Relaxed structures from a DFT study of C on Hf's site in HfZrO4 (P21)

They can include metastable forms and reference structures, such as a clean host or a free molecule. Learned potentials proposed many of the starting structures, and made any amorphous part.

A periodic cell (CHf15O64Zr16), relaxed in r2SCAN:
96
Lattice="-0.0046 0 10.5321 10.0993 0 5.2652 -0.0023 10.1551 5.266" pbc="T T T"
O 2.172 0.499 1.724
Zr 1.063 2.592 2.429
O 2.86 3.204 3.324
O 0.229 1.266 3.87
O 5.28 1.274 3.9
O 0.2 6.337 3.886
O 0.179 3.807 4.044
O 2.844 0.741 4.507
O 7.894 0.733 4.592
O 2.841 5.834 4.551
Hf 3.857 2.55 5.095
Hf 1.151 0.021 5.425
Hf 1.159 5.086 5.429
Hf 6.245 0 5.455
O 2.308 8.729 5.871
O 7.23 3.228 5.975
O 2.213 3.326 5.981
O 4.811 1.247 6.45
O 4.877 6.301 6.415
O 9.729 1.413 6.646
O 4.864 3.778 6.689
O 2.197 5.923 7.12
O 7.116 0.647 7.241
O 2.148 0.696 7.237
O 7.208 5.78 7.174
Zr 6.217 2.506 7.749
Zr 6.242 7.595 7.722
Zr 1.131 2.559 7.75
Zr 1.094 7.663 7.758
Zr 8.954 0.02 8
Zr 3.835 5.065 8.029
Zr 8.902 5.121 8.086
Zr 3.981 10.121 8.178
O 2.874 3.204 8.649
O 7.91 3.279 8.61
O 2.864 8.334 8.59
O 7.861 8.35 8.628
O 0.028 1.403 9.004
O 5.192 6.335 9.082
O 0.172 6.397 9.132
O 5.061 1.26 9.152
O 5.238 3.813 9.341
O 0.188 3.868 9.33
O 0.183 8.92 9.32
O 5.214 8.878 9.348
O 7.857 0.78 9.805
O 2.825 5.793 9.807
O 7.889 5.858 9.826
O 2.764 0.533 10.099
Hf 8.903 2.539 10.349
Hf 3.894 2.616 10.416
Hf 3.828 7.579 10.352
Hf 8.986 7.699 10.351
Hf 6.22 0.013 10.713
Hf 1.137 5.116 10.713
Hf 6.237 5.1 10.676
O 2.169 3.268 11.245
O 7.234 3.284 11.226
O 2.193 8.377 11.229
O 7.237 8.35 11.221
O 9.916 1.296 11.683
O 4.842 6.335 11.693
O 9.918 6.352 11.724
O 4.8 1.265 11.765
O 4.85 3.808 11.922
O 9.896 3.832 11.925
O 4.851 8.867 11.921
O 9.849 8.817 11.976
O 7.191 0.729 12.445
O 2.138 5.782 12.446
O 7.192 5.77 12.447
Zr 6.246 2.555 13.003
Zr 6.264 7.619 12.969
Zr 1.128 7.679 13.015
Zr 8.947 0.005 13.35
Zr 3.817 5.067 13.309
Zr 8.902 5.098 13.339
Zr 3.855 10.075 13.259
O 2.93 8.256 13.848
O 7.888 3.309 13.9
O 7.924 8.3 13.884
O 5.226 6.339 14.359
O 0.133 8.844 14.448
O 5.197 3.81 14.599
O 5.265 8.882 14.582
O 7.899 5.827 15.112
Hf 8.96 2.49 15.631
Hf 3.98 7.548 15.552
Hf 8.901 7.658 15.626
Hf 6.258 5.013 15.959
C 2.368 10.035 16.38
O 7.223 8.378 16.491
O 9.885 6.407 17.013
O 9.884 8.934 17.127
O 9.904 3.902 17.187
O 4.853 8.864 17.197

A periodic cell (CHf15O64Zr16, charge +2), relaxed in r2SCAN:
96
Lattice="-0.0046 0 10.5321 10.0993 0 5.2652 -0.0023 10.1551 5.266" pbc="T T T"
O 2.141 0.509 1.719
Zr 1.071 2.576 2.411
O 2.855 3.209 3.314
O 0.149 6.492 3.834
O 0.221 1.295 3.891
O 5.232 1.282 3.888
O 0.199 3.876 4.009
O 2.822 0.723 4.501
O 7.802 0.783 4.54
Hf 3.83 2.544 5.088
Hf 1.178 5.091 5.41
Hf 1.151 0.001 5.459
Hf 6.193 0.035 5.457
O 2.364 8.734 5.923
O 7.246 3.246 5.968
O 2.206 3.353 5.979
O 4.92 6.322 6.41
O 4.791 1.268 6.455
O 9.701 1.381 6.659
O 4.881 3.793 6.668
O 7.261 5.831 7.113
O 2.254 5.961 7.083
O 2.157 0.725 7.21
O 7.097 0.658 7.228
Zr 1.113 2.523 7.737
Zr 6.23 2.522 7.741
Zr 6.294 7.604 7.708
Zr 1.18 7.614 7.776
Zr 3.869 5.058 8.015
Zr 8.94 5.128 8.011
Zr 8.89 0.105 8.082
Zr 3.974 10.125 8.158
O 2.854 3.212 8.631
O 7.944 3.261 8.573
O 2.896 8.32 8.575
O 8.019 8.311 8.642
O -0.001 1.312 8.972
O 5.233 6.337 9.072
O 0.204 6.353 9.079
O 5.062 1.253 9.151
O 0.172 3.808 9.296
O 5.233 3.804 9.319
O 0.161 8.911 9.342
O 5.252 8.89 9.314
O 7.827 0.826 9.793
O 7.862 5.736 9.751
O 2.85 5.793 9.775
O 2.747 0.527 10.094
Hf 8.913 2.59 10.339
Hf 3.887 7.571 10.329
Hf 3.883 2.604 10.386
Hf 8.746 7.474 10.463
O 10.035 9.065 10.466
Hf 1.16 5.044 10.632
Hf 6.186 0.031 10.689
Hf 6.201 5.061 10.674
O 2.167 3.229 11.221
O 7.228 3.296 11.24
O 2.225 8.339 11.18
O 7.136 8.369 11.211
O 9.861 1.265 11.662
O 4.849 6.328 11.709
O 9.961 6.333 11.727
O 4.779 1.26 11.757
O 4.846 3.802 11.907
O 9.896 3.815 11.897
O 9.839 8.848 11.908
O 4.808 8.874 11.93
O 7.282 5.887 12.338
O 7.16 0.755 12.434
O 2.162 5.728 12.383
Zr 1.281 7.513 12.911
Zr 6.222 2.568 13.014
Zr 6.237 7.641 12.985
Zr 8.818 0.042 13.306
Zr 3.85 5.042 13.316
Zr 8.901 5.076 13.31
Zr 3.841 10.106 13.26
O 7.949 8.335 13.839
O 7.859 3.344 13.893
O 2.87 8.31 13.882
O 5.225 6.332 14.352
O 5.185 3.812 14.588
O 5.256 8.871 14.589
O 2.813 5.869 15.03
O 7.882 5.873 15.043
Hf 8.947 2.441 15.62
Hf 3.978 7.547 15.568
Hf 8.895 7.617 15.598
Hf 6.27 5.007 15.943
C 2.364 10.038 16.388
O 7.327 8.463 16.525
O 9.933 6.369 16.916
O 9.921 3.872 17.156
O 4.91 8.863 17.193
O 10.035 8.913 17.384

A periodic cell (CHf15O64Zr16, charge +4), relaxed in r2SCAN:
96
Lattice="-0.0046 0 10.5321 10.0993 0 5.2652 -0.0023 10.1551 5.266" pbc="T T T"
O 2.132 0.424 1.915
Zr 1.262 2.539 2.49
O 2.9 3.297 3.313
O 0.1 1.316 3.722
O 0.164 6.495 3.839
O 5.215 1.299 3.851
O 0.269 3.884 3.997
O 2.756 0.838 4.432
Hf 3.881 2.572 5.085
Hf 6.256 0.049 5.392
Hf 1.215 5.158 5.404
O 7.275 3.279 5.967
O 2.262 3.427 5.957
O 2.275 8.521 6.067
O 9.801 0.914 6.179
O 4.855 1.261 6.398
O 4.933 6.334 6.41
O 4.903 3.799 6.659
O 7.319 5.85 7.093
O 2.273 5.978 7.1
O 7.176 0.717 7.189
O 2.21 0.8 7.215
Zr 6.25 2.542 7.707
Zr 1.175 2.591 7.681
Zr 6.308 7.605 7.697
Zr 1.242 7.629 7.873
Zr 8.984 5.036 7.956
Zr 3.896 5.087 7.999
Zr 3.995 10.13 8.121
Zr 8.755 0.031 8.261
O 7.968 3.256 8.557
O 7.984 8.299 8.631
O 2.87 3.29 8.652
O 2.926 8.347 8.681
O 4.901 1.242 9.136
O 5.273 6.34 9.088
O 0.236 6.363 9.127
O 5.309 3.817 9.287
O 0.202 3.862 9.262
O 5.299 8.895 9.309
O 0.169 8.9 9.48
O 7.91 5.708 9.713
O 7.741 0.88 9.815
O 2.886 5.81 9.792
Hf 8.953 2.623 10.321
Hf 3.955 7.578 10.338
Hf 3.976 2.685 10.368
Hf 8.744 7.396 10.376
Hf 1.243 4.988 10.633
Hf 6.147 0.02 10.712
Hf 6.246 5.061 10.676
Hf 1.221 10.134 10.743
C 9.994 9.835 11.084
O 2.219 3.146 11.213
O 7.263 3.307 11.236
O 2.366 8.433 11.306
O 7.32 8.47 11.257
O 9.914 1.249 11.564
O 4.748 1.272 11.717
O 4.916 6.337 11.734
O 9.996 6.436 11.735
O 4.9 3.825 11.899
O 9.92 3.867 11.863
O 4.935 8.855 11.893
O 9.968 8.995 12.103
O 7.368 5.953 12.271
O 7.157 0.748 12.421
O 2.24 5.735 12.37
Zr 6.266 2.554 13.006
Zr 1.357 7.487 12.969
Zr 6.303 7.634 12.981
Zr 3.892 10.068 13.14
Zr 8.865 0.028 13.263
Zr 3.94 5.094 13.326
Zr 8.967 5.149 13.298
O 7.884 3.409 13.872
O 7.974 8.33 13.934
O 2.819 8.485 14
O 10.074 1.433 14.108
O 5.274 6.367 14.367
O 5.282 8.889 14.548
O 5.226 3.832 14.582
O 7.786 0.872 14.976
O 7.914 5.87 15.031
O 2.819 5.969 14.98
Hf 8.92 2.55 15.467
Hf 3.99 7.613 15.585
Hf 8.94 7.57 15.708
Hf 6.289 5.049 15.936
O 2.125 9.937 16.39
O 7.335 8.479 16.533
O 9.997 6.245 16.943
O 9.951 3.623 17.151
O 4.889 8.868 17.176
O 10.072 8.836 17.42
O 9.904 9.298 20.47

A periodic cell (CHf15O64Zr16, charge -2), relaxed in r2SCAN:
96
Lattice="-0.0046 0 10.5321 10.0993 0 5.2652 -0.0023 10.1551 5.266" pbc="T T T"
O 2.353 0.18 1.469
Zr 1.06 2.671 2.437
O 2.918 3.093 3.236
O 0.26 1.314 3.854
O 5.281 1.275 3.87
O 0.171 6.389 3.906
O 0.204 3.881 4.032
O 2.847 0.685 4.474
O 2.936 5.557 4.542
O 7.908 0.742 4.602
Hf 3.844 2.557 5.046
Hf 1.149 0.044 5.426
Hf 6.253 0.001 5.449
Hf 1.203 5.207 5.501
O 2.163 3.216 5.9
O 7.227 3.273 5.944
O 1.909 7.374 5.864
O 4.818 1.268 6.428
O 4.763 6.338 6.485
O 9.794 1.443 6.636
O 4.845 3.801 6.656
O 2.145 0.698 7.211
O 7.147 0.698 7.215
O 7.156 5.787 7.182
O 1.987 5.442 7.406
Zr 1.159 2.625 7.718
Zr 6.241 2.559 7.707
Zr 1.098 7.621 7.705
Zr 6.233 7.608 7.744
Zr 3.883 0 7.999
Zr 8.979 0.054 7.993
Zr 3.845 5.061 8.068
Zr 8.892 5.167 8.097
Zr 3.965 10.112 8.13
O 2.931 3.145 8.63
O 7.94 3.295 8.591
O 2.887 8.247 8.55
O 7.861 8.367 8.642
O 0.026 1.459 8.966
O 5.157 1.317 9.121
O 5.213 6.368 9.144
O 0.154 6.42 9.178
O 0.181 3.896 9.339
O 5.249 3.855 9.325
O 0.177 8.962 9.31
O 5.201 8.898 9.352
O 7.898 0.792 9.808
O 7.878 5.868 9.83
O 2.832 0.682 9.927
O 2.863 5.787 9.882
Hf 3.897 2.633 10.394
Hf 8.938 2.592 10.352
Hf 3.826 7.599 10.363
Hf 9.009 7.742 10.38
Hf 6.244 0.021 10.682
Hf 6.227 5.133 10.705
Hf 1.126 5.154 10.717
O 2.164 3.3 11.229
O 7.238 3.301 11.206
O 2.166 8.37 11.211
O 7.225 8.356 11.24
O 4.834 1.279 11.722
O 9.915 1.316 11.671
O 4.818 6.371 11.74
O 9.751 6.339 11.809
O 4.858 3.824 11.903
O 9.869 3.837 11.9
O 4.845 8.893 11.93
O 9.835 8.848 11.98
O 7.2 0.739 12.446
O 2.097 5.781 12.485
O 7.127 5.766 12.495
Zr 6.248 2.565 12.986
Zr 6.216 7.644 13.033
Zr 1.112 7.715 13.036
Zr 8.962 0.047 13.35
Zr 3.832 5.089 13.311
Zr 8.884 5.112 13.35
O 2.913 8.262 13.825
O 7.9 3.293 13.876
O 7.902 8.352 13.895
O 5.191 6.395 14.42
O 0.132 8.902 14.45
O 5.222 3.823 14.569
O 5.232 8.953 14.582
O 7.859 5.86 15.114
Hf 8.966 2.515 15.623
Hf 8.903 7.689 15.615
Hf 3.733 7.661 15.652
Hf 6.165 5.099 15.95
C 2.755 9.907 16.086
O 7.228 8.383 16.504
O 9.853 6.442 17.04
O 9.877 8.959 17.127
O 9.884 3.943 17.178
O 4.885 8.869 17.229

A periodic cell (CHf15O64Zr16, charge -4), relaxed in r2SCAN:
96
Lattice="-0.0046 0 10.5321 10.0993 0 5.2652 -0.0023 10.1551 5.266" pbc="T T T"
Zr 1.305 2.329 2.119
O 2.885 3.179 3.31
O 0.248 1.344 3.835
O 5.221 1.276 3.846
O 0.194 6.405 3.878
O 0.104 3.952 4.178
O 2.838 0.707 4.48
O 2.946 5.59 4.536
O 7.827 0.791 4.559
Hf 3.85 2.538 5.047
Hf 6.187 0.001 5.417
Hf 1.146 0.069 5.388
Hf 1.201 5.16 5.473
O 2.171 3.197 5.937
O 2.068 7.553 5.861
O 7.242 3.27 5.976
O 4.792 1.251 6.435
O 4.831 6.274 6.458
O 9.602 1.399 6.621
O 4.857 3.764 6.707
O 1.986 10.086 7.073
O 7.081 0.638 7.217
O 7.197 5.764 7.205
O 2.124 0.674 7.254
O 2.054 5.469 7.348
Zr 1.135 7.727 7.606
Zr 6.22 2.507 7.745
Zr 6.211 7.591 7.734
Zr 1.181 2.613 7.751
Zr 8.945 0.062 8
Zr 3.848 10.119 7.984
Zr 3.843 5.014 8.117
Zr 8.959 5.084 8.094
O 7.92 3.265 8.592
O 2.888 8.233 8.579
O 7.84 8.365 8.623
O 2.923 3.111 8.703
O 0.018 1.47 8.997
O 5.148 1.256 9.12
O 5.218 6.339 9.118
O 0.168 6.469 9.128
O 5.184 8.902 9.299
O 0.156 8.987 9.299
O 5.251 3.801 9.389
O 0.226 3.921 9.367
O 7.889 0.78 9.792
O 2.847 5.85 9.844
O 7.887 5.857 9.815
O 2.86 0.63 10.193
Hf 8.98 2.589 10.343
Hf 3.823 7.618 10.342
Hf 8.956 7.706 10.348
Hf 3.886 2.513 10.511
Hf 6.26 5.084 10.707
Hf 1.144 5.215 10.737
O 7.306 3.306 11.236
O 7.152 8.333 11.192
O 2.152 8.4 11.202
O 2.385 3.658 11.303
C 2.282 0.959 11.396
O 5.033 1.232 11.699
O 9.931 1.318 11.681
O 4.843 6.323 11.688
O 9.841 6.334 11.748
O 4.783 8.887 11.939
O 4.959 3.752 11.989
O 9.904 3.828 11.982
O 9.698 8.799 11.956
O 7.267 0.687 12.429
O 7.204 5.802 12.467
O 2.134 5.954 12.488
Zr 6.303 2.503 13.032
Zr 6.202 7.624 12.981
Zr 1.107 7.755 13.029
Zr 3.76 4.984 13.246
Zr 8.94 5.136 13.338
Zr 8.972 0.045 13.367
Zr 3.828 10.122 13.353
O 7.924 3.337 13.901
O 2.883 8.321 13.894
O 7.864 8.335 13.908
O 5.2 6.321 14.347
O 0.097 8.9 14.468
O 5.241 3.791 14.62
O 5.24 8.874 14.568
O 7.892 5.839 15.121
Hf 8.962 2.546 15.629
Hf 3.86 7.491 15.577
Hf 8.911 7.683 15.593
Hf 6.266 10.121 15.925
Hf 6.227 5.039 15.968
O 7.209 8.328 16.501
O 9.847 6.434 17.035
O 4.793 8.818 17.141
O 9.852 8.962 17.117
O 10.008 3.87 17.181

A periodic cell (CHf15O64Zr16, charge -3, atomic moments summing to 0.7 μB), relaxed in r2SCAN:
96
Lattice="-0.0046 0 10.5321 10.0993 0 5.2652 -0.0023 10.1551 5.266" pbc="T T T"
O 2.152 0.739 1.72
Zr 1.119 2.569 2.367
O 2.903 3.17 3.251
O 0.236 1.307 3.848
O 5.238 1.253 3.805
O 0.178 6.379 3.892
O 0.198 3.872 4.047
O 2.843 0.704 4.495
O 7.865 0.756 4.573
O 2.961 5.574 4.551
Hf 3.838 2.518 5.018
Hf 1.169 0.046 5.403
Hf 1.21 5.184 5.481
O 2.17 3.202 5.9
O 7.234 3.275 5.935
O 1.921 7.346 5.852
O 4.819 1.264 6.414
O 4.767 6.3 6.49
O 9.689 1.435 6.621
O 4.855 3.784 6.655
O 2.136 0.684 7.238
O 7.124 0.664 7.201
O 7.174 5.765 7.179
O 1.99 5.415 7.394
Zr 6.239 2.531 7.694
Zr 1.167 2.616 7.717
Zr 1.084 7.601 7.679
Zr 6.258 7.586 7.767
Zr 8.962 0.05 7.988
Zr 3.873 10.093 7.95
Zr 3.855 0.004 8.071
Zr 3.847 5.034 8.064
Zr 8.921 5.125 8.089
O 2.851 8.273 8.494
O 2.947 3.124 8.617
O 7.939 3.279 8.58
O 7.863 8.38 8.649
O 0.021 1.454 8.967
O 5.185 1.304 9.098
O 5.207 6.348 9.136
O 0.15 6.407 9.156
O 5.259 3.84 9.321
O 0.189 3.893 9.335
O 5.178 8.88 9.338
O 0.177 8.951 9.306
O 7.902 0.782 9.794
O 7.873 5.869 9.809
O 2.851 5.818 9.853
O 2.881 0.727 10.079
Hf 8.955 2.585 10.339
Hf 3.834 7.617 10.342
Hf 3.91 2.603 10.389
Hf 8.999 7.729 10.369
Hf 6.233 5.122 10.7
Hf 1.142 5.152 10.718
Hf 6.202 10.147 10.678
O 7.26 3.316 11.199
O 2.206 3.367 11.21
O 7.207 8.347 11.227
O 2.177 8.371 11.21
O 4.915 1.283 11.686
O 9.931 1.31 11.664
O 4.819 6.377 11.721
O 9.751 6.317 11.783
O 4.876 3.816 11.911
O 9.879 3.823 11.905
O 9.827 8.829 11.973
O 4.817 8.902 11.956
O 7.239 0.733 12.426
O 2.125 5.829 12.479
O 7.13 5.779 12.488
Zr 6.244 2.537 12.985
Zr 1.121 7.722 13.04
Zr 6.205 7.653 13.018
Zr 8.97 0.041 13.344
Zr 3.833 5.077 13.305
Zr 8.883 5.098 13.337
O 7.904 3.294 13.86
O 2.887 8.312 13.912
O 7.89 8.344 13.897
O 5.189 6.396 14.423
O 0.122 8.89 14.453
O 5.239 3.81 14.566
O 5.216 8.936 14.607
O 7.866 5.842 15.108
Hf 8.952 2.515 15.605
Hf 8.922 7.675 15.609
Hf 3.766 7.613 15.687
Hf 6.268 10.148 15.948
Hf 6.178 5.074 15.954
C 2.658 10.132 16.448
O 7.275 8.367 16.509
O 9.863 6.426 17.033
O 9.891 8.948 17.132
O 9.925 3.913 17.175
O 4.974 8.799 17.212

A periodic cell (CHf15O64Zr16, charge -1, atomic moments summing to 0.7 μB), relaxed in r2SCAN:
96
Lattice="-0.0046 0 10.5321 10.0993 0 5.2652 -0.0023 10.1551 5.266" pbc="T T T"
O 2.073 0.575 1.816
Zr 1.082 2.549 2.405
O 2.849 3.233 3.326
O 0.213 1.263 3.864
O 5.251 1.266 3.859
O 0.196 6.329 3.876
O 0.176 3.801 4.048
O 2.832 0.754 4.532
O 7.867 0.74 4.579
O 2.836 5.845 4.556
Hf 3.85 2.53 5.074
Hf 1.162 0.018 5.416
Hf 1.162 5.074 5.423
O 7.231 3.237 5.964
O 2.216 3.32 5.984
O 2.339 8.721 5.957
O 4.811 1.252 6.444
O 4.869 6.299 6.422
O 9.684 1.414 6.638
O 4.868 3.779 6.684
O 2.192 5.908 7.126
O 7.106 0.638 7.228
O 7.21 5.771 7.174
O 2.145 0.69 7.256
Zr 6.218 2.504 7.735
Zr 6.25 7.59 7.735
Zr 1.101 7.676 7.724
Zr 1.139 2.547 7.754
Zr 8.942 0.022 7.989
Zr 3.841 5.063 8.029
Zr 8.908 5.105 8.078
Zr 3.918 10.112 8.071
O 2.882 3.198 8.639
O 7.917 3.267 8.599
O 2.853 8.324 8.598
O 7.867 8.356 8.63
O 0.018 1.404 8.999
O 5.104 1.262 9.132
O 5.196 6.327 9.086
O 0.18 6.394 9.116
O 5.243 3.808 9.338
O 0.196 3.867 9.329
O 0.187 8.918 9.31
O 5.201 8.871 9.342
O 7.867 0.772 9.797
O 2.831 5.793 9.806
O 7.886 5.85 9.816
O 2.843 0.572 10.174
Hf 8.911 2.532 10.346
Hf 3.835 7.593 10.347
Hf 8.984 7.7 10.35
Hf 3.897 2.59 10.406
Hf 6.242 0 10.714
Hf 1.147 5.112 10.713
Hf 6.236 5.092 10.681
Hf 6.212 10.149 10.697
O 2.186 3.278 11.242
O 7.245 3.292 11.223
O 7.222 8.344 11.215
O 2.196 8.374 11.235
O 4.861 1.28 11.74
O 9.931 1.292 11.675
O 4.845 6.339 11.695
O 9.919 6.343 11.709
O 4.852 3.805 11.927
O 9.904 3.821 11.931
O 4.836 8.875 11.94
O 9.823 8.809 11.969
O 7.223 0.734 12.436
O 2.148 5.797 12.445
O 7.199 5.784 12.444
Zr 6.242 2.543 13.005
Zr 6.256 7.625 12.97
Zr 1.134 7.685 13.026
Zr 3.824 5.073 13.315
Zr 8.905 5.096 13.333
Zr 3.851 10.092 13.299
Zr 8.959 0.002 13.353
O 7.89 3.32 13.889
O 2.92 8.278 13.873
O 7.917 8.303 13.887
O 5.225 6.341 14.367
O 0.134 8.839 14.457
O 5.199 3.808 14.597
O 5.261 8.879 14.595
O 7.901 5.824 15.106
Hf 8.95 2.489 15.619
Hf 3.952 7.575 15.583
Hf 8.918 7.651 15.616
Hf 6.248 5.022 15.956
O 7.261 8.372 16.5
C 2.536 10.064 16.534
O 9.891 6.4 17.009
O 9.892 8.925 17.134
O 9.921 3.887 17.186
O 4.921 8.832 17.195

A periodic cell (CHf15O64Zr16, charge +1, atomic moments summing to 0.9 μB), relaxed in r2SCAN:
96
Lattice="-0.0046 0 10.5321 10.0993 0 5.2652 -0.0023 10.1551 5.266" pbc="T T T"
O 2.159 0.504 1.72
Zr 1.075 2.576 2.429
O 2.861 3.214 3.325
O 0.221 1.266 3.876
O 5.264 1.28 3.902
O 0.196 6.371 3.875
O 0.19 3.819 4.042
O 2.835 0.742 4.499
O 2.837 5.846 4.542
O 7.873 0.733 4.572
Hf 3.854 2.553 5.092
Hf 1.152 0.014 5.43
Hf 1.166 5.083 5.431
Hf 6.229 0.016 5.462
O 2.276 8.742 5.876
O 7.238 3.233 5.983
O 2.221 3.337 5.992
O 4.906 6.323 6.424
O 4.803 1.26 6.459
O 9.73 1.387 6.644
O 4.876 3.79 6.69
O 2.219 5.947 7.109
O 2.143 0.704 7.227
O 7.112 0.651 7.237
O 7.227 5.795 7.174
Zr 1.14 2.553 7.746
Zr 6.259 7.594 7.704
Zr 6.222 2.515 7.754
Zr 1.11 7.659 7.766
Zr 8.939 0.029 8.016
Zr 3.845 5.071 8.03
Zr 8.921 5.123 8.079
Zr 3.986 10.129 8.169
O 2.87 3.214 8.647
O 7.919 3.286 8.609
O 2.878 8.343 8.581
O 7.987 8.315 8.619
O 0.035 1.367 9.005
O 5.208 6.34 9.077
O 0.177 6.379 9.119
O 5.055 1.258 9.154
O 0.185 3.84 9.329
O 5.24 3.813 9.342
O 0.177 8.911 9.332
O 5.255 8.882 9.318
O 7.844 0.792 9.8
O 2.834 5.799 9.801
O 7.896 5.834 9.838
O 2.729 0.538 10.092
Hf 8.904 2.552 10.342
Hf 3.855 7.576 10.335
Hf 3.894 2.621 10.409
Hf 8.919 7.639 10.442
Hf 6.204 0.016 10.699
Hf 1.146 5.087 10.691
Hf 6.234 5.089 10.688
O 2.179 3.269 11.25
O 7.237 3.288 11.241
O 7.2 8.346 11.217
O 2.208 8.365 11.212
O 9.895 1.284 11.682
O 4.846 6.338 11.699
O 9.926 6.329 11.736
O 4.787 1.266 11.763
O 4.853 3.81 11.924
O 9.905 3.819 11.925
O 4.837 8.873 11.921
O 9.833 8.801 11.972
O 7.16 0.734 12.445
O 2.149 5.789 12.429
O 7.201 5.792 12.445
Zr 6.235 2.568 13.011
Zr 1.184 7.62 12.959
Zr 6.246 7.621 12.985
Zr 8.902 0.07 13.306
Zr 3.829 5.063 13.314
Zr 8.899 5.08 13.339
Zr 3.85 10.094 13.258
O 7.887 3.3 13.903
O 2.891 8.285 13.863
O 7.92 8.31 13.884
O 5.213 6.345 14.364
O 0.052 8.866 14.501
O 5.199 3.817 14.6
O 5.244 8.881 14.583
O 7.895 5.832 15.102
Hf 8.957 2.47 15.641
Hf 3.965 7.55 15.563
Hf 8.903 7.643 15.624
Hf 6.268 5.01 15.965
C 2.34 10.039 16.382
O 7.247 8.401 16.507
O 9.901 6.383 16.986
O 9.918 3.882 17.192
O 4.857 8.861 17.189
O 9.92 8.914 17.181

A periodic cell (CHf15O64Zr16, charge +3, atomic moments summing to 0.9 μB), relaxed in r2SCAN:
96
Lattice="-0.0046 0 10.5321 10.0993 0 5.2652 -0.0023 10.1551 5.266" pbc="T T T"
O 2.141 0.489 1.735
Zr 1.083 2.575 2.423
O 2.864 3.205 3.32
O 0.139 6.546 3.843
O 0.232 1.317 3.919
O 5.265 1.284 3.905
O 0.209 3.905 4.006
O 2.838 0.723 4.5
O 7.858 0.712 4.563
Hf 3.839 2.547 5.096
Hf 1.192 5.097 5.418
Hf 1.163 0.011 5.455
Hf 6.19 0.032 5.463
O 2.3 8.722 5.906
O 7.254 3.231 5.962
O 2.213 3.36 5.985
O 4.926 6.322 6.41
O 4.791 1.267 6.466
O 9.704 1.366 6.684
O 4.895 3.792 6.665
O 7.269 5.828 7.109
O 2.268 5.956 7.098
O 7.096 0.647 7.236
O 2.154 0.723 7.208
Zr 1.117 2.521 7.74
Zr 6.238 2.518 7.74
Zr 6.292 7.604 7.697
Zr 1.222 7.582 7.819
Zr 3.889 5.048 8.019
Zr 8.954 5.121 7.985
Zr 8.868 0.149 8.154
Zr 3.992 10.136 8.17
O 2.859 3.208 8.635
O 7.962 3.249 8.568
O 2.918 8.312 8.568
O 8.031 8.296 8.643
O 0.004 1.288 8.967
O 0.213 6.341 9.087
O 5.25 6.332 9.079
O 5.062 1.247 9.161
O 0.176 3.795 9.297
O 5.24 3.794 9.317
O 0.177 8.918 9.317
O 5.261 8.888 9.309
O 7.86 5.689 9.74
O 7.822 0.848 9.815
O 2.861 5.792 9.778
O 2.75 0.521 10.11
Hf 3.904 7.568 10.331
Hf 3.88 2.599 10.388
Hf 8.924 2.621 10.35
Hf 8.672 7.375 10.442
O 9.99 9.177 10.521
Hf 1.175 5.027 10.631
Hf 6.167 0.033 10.693
Hf 6.178 5.049 10.681
O 2.166 3.215 11.227
O 2.236 8.341 11.167
O 7.129 8.36 11.194
O 7.233 3.308 11.254
O 9.861 1.275 11.665
O 4.857 6.328 11.722
O 9.988 6.377 11.728
O 4.776 1.264 11.772
O 9.75 8.859 11.828
O 4.845 3.805 11.904
O 9.903 3.835 11.897
O 4.819 8.875 11.928
O 7.328 5.925 12.297
O 7.145 0.758 12.437
O 2.162 5.719 12.385
Zr 1.293 7.509 12.882
Zr 6.219 2.575 13.016
Zr 6.244 7.645 12.989
Zr 8.809 0.045 13.256
Zr 3.852 5.041 13.323
Zr 8.901 5.069 13.32
Zr 3.844 10.108 13.256
O 7.971 8.358 13.827
O 7.867 3.332 13.902
O 2.863 8.314 13.882
O 5.231 6.334 14.352
O 5.19 3.816 14.585
O 5.26 8.87 14.583
O 2.814 5.874 15.031
O 7.88 5.886 15.03
Hf 8.961 2.43 15.629
Hf 3.981 7.547 15.564
Hf 8.906 7.623 15.6
Hf 6.276 5.005 15.94
C 2.353 10.033 16.397
O 7.33 8.47 16.522
O 9.938 6.356 16.907
O 9.924 3.856 17.15
O 4.891 8.865 17.179
O 10.029 8.907 17.35
